Relaxed crystal structures

RbNa2As (Fm-3m), relaxed in r2SCAN:
{"group": "Fm-3m", "cell": {"a": 7.492}, "sites": [["As", "4a", 0, 0, 0], ["Rb", "4b", 0.5, 0.5, 0.5], ["Na", "8c", 0.25, 0.25, 0.25]]}

CsNa2As (Fm-3m), relaxed in r2SCAN:
{"group": "Fm-3m", "cell": {"a": 7.71}, "sites": [["As", "4a", 0, 0, 0], ["Cs", "4b", 0.5, 0.5, 0.5], ["Na", "8c", 0.25, 0.25, 0.25]]}

K2NaAs (F-43m), relaxed in r2SCAN:
{"group": "F-43m", "cell": {"a": 7.706}, "sites": [["As", "4a", 0, 0, 0], ["K", "4b", 0.5, 0.5, 0.5], ["Na", "4c", 0.25, 0.25, 0.25], ["K", "4d", 0.75, 0.75, 0.75]]}

RbKNaAs (F-43m), relaxed in r2SCAN:
{"group": "F-43m", "cell": {"a": 7.821}, "sites": [["As", "4a", 0, 0, 0], ["Rb", "4b", 0.5, 0.5, 0.5], ["Na", "4c", 0.25, 0.25, 0.25], ["K", "4d", 0.75, 0.75, 0.75]]}

Rb2KNa3As2 (Pn-3m), relaxed in r2SCAN:
{"group": "Pn-3m", "origin": 2, "cell": {"a": 7.681}, "sites": [["As", "4b", 0, 0, 0], ["Rb", "4c", 0.5, 0.5, 0.5], ["K", "2a", 0.25, 0.25, 0.25], ["Na", "6d", 0.25, 0.75, 0.75]]}

NaHgAs (P63/mmc), relaxed in PBE:
{"group": "P6_3/mmc", "cell": {"a": 4.556, "c": 8.764}, "sites": [["Na", "2a", 0, 0, 0], ["Hg", "2c", "1/3", "2/3", 0.25], ["As", "2d", "1/3", "2/3", 0.75]]}

NaHgAs (P63/mmc), relaxed in r2SCAN:
{"group": "P6_3/mmc", "cell": {"a": 4.507, "c": 8.52}, "sites": [["Na", "2a", 0, 0, 0], ["Hg", "2c", "1/3", "2/3", 0.25], ["As", "2d", "1/3", "2/3", 0.75]]}

NaCdAs (P63/mmc), relaxed in r2SCAN:
{"group": "P6_3/mmc", "cell": {"a": 4.503, "c": 8.291}, "sites": [["Na", "2a", 0, 0, 0], ["Cd", "2c", "1/3", "2/3", 0.25], ["As", "2d", "1/3", "2/3", 0.75]]}

Na2AuAs (Cmcm), relaxed in PBE:
{"group": "Cmcm", "cell": {"a": 8.925, "b": 7.109, "c": 5.861}, "sites": [["Na", "8g", 0.1806, 0.6543, 0.25], ["Au", "4a", 0, 0, 0], ["As", "4c", 0, 0.2902, 0.25]]}

CsKNaAs (F-43m), relaxed in r2SCAN:
{"group": "F-43m", "cell": {"a": 7.994}, "sites": [["As", "4a", 0, 0, 0], ["Cs", "4b", 0.5, 0.5, 0.5], ["Na", "4c", 0.25, 0.25, 0.25], ["K", "4d", 0.75, 0.75, 0.75]]}

K3Na3As2 (Pn-3m), relaxed in r2SCAN:
{"group": "Pn-3m", "origin": 2, "cell": {"a": 7.545}, "sites": [["As", "4b", 0, 0, 0], ["K", "4c", 0.5, 0.5, 0.5], ["K", "2a", 0.25, 0.25, 0.25], ["Na", "6d", 0.25, 0.75, 0.75]]}
